Computed properties of Sc3Pd2AlGa3 (P-6)

This crystal was modelled from Sc3Pd2In4 (P-6; itself a constructed crystal) by replacing In by Ga, then replacing 25% of the Ga by Al in an ordered pattern.

Method
Our DFT code relaxed the cell in r2SCAN, with our DFT code's soft PAW datasets, plane waves to 500 eV, Gaussian smearing of 0.1 eV. A copy was also relaxed with the hybrid HSE06 (our DFT code), PBEsol (our DFT code) and the machine-learned potential SevenNet-0.

Computing times, on virtual CPUs of a shared AMD EPYC server
Method | k-points | One run
r2SCAN (our DFT code) | 5×5×9 | 48 s on 1 CPU
r2SCAN (VASP) | 5×5×9 | not given
PBEsol (our DFT code) | 5×5×9 | 29 s on 1 CPU
MS-PBEl (VASP) | 5×5×9 | not given
HSE06 (our DFT code) | 5×5×9 | 85 s on 6 CPUs
SevenNet-0 | n/a | under 1 s on 1 CPU
One run is the wall time to compute the 9-atom cell from scratch, at fixed geometry with those k-points, plus any analysis of its bands, orbitals and charges, which differs between methods.

HSE06 tends to make a metal's bands too wide and its moments too large, so a GGA is often nearer to measurement. The density of states is a broadened average over interpolated bands, and can be 20% or more from the value at the Fermi level itself.

Structure
data_Sc3Pd2AlGa3
_symmetry_space_group_name_H-M 'P-6'
_symmetry_Int_Tables_number 174
_cell_length_a 7.268
_cell_length_b 7.268
_cell_length_c 3.434
_cell_angle_alpha 90
_cell_angle_beta 90
_cell_angle_gamma 120
loop_
_atom_site_label
_atom_site_fract_x
_atom_site_fract_y
_atom_site_fract_z
Sc1 0.018 0.3992 0
Pd1 0 0 0
Pd2 0.3333 0.6667 0.5
Al1 0.6667 0.3333 0.5
Ga1 0.275 0.2688 0.5

Properties
Method | Formation energy (eV/atom) | Volume per atom (Å³) | Bulk modulus (GPa) | Density of states within 0.4 eV of E_F (states/eV per atom)
r2SCAN | −0.797 | 17.46 | n/a | 0.37
HSE06 | −0.871 | 17.56 | n/a | 0.28
PBEsol | −0.780 | 17.09 | n/a | 0.41
SevenNet-0 | −0.754 | 17.87 | 84 | n/a

It has no band gap in r2SCAN. It has none in HSE06 either.

Stability
At 0 K, SevenNet-0 finds it unstable, with imaginary vibration in a supercell of 36 atoms (down to 38i cm⁻¹).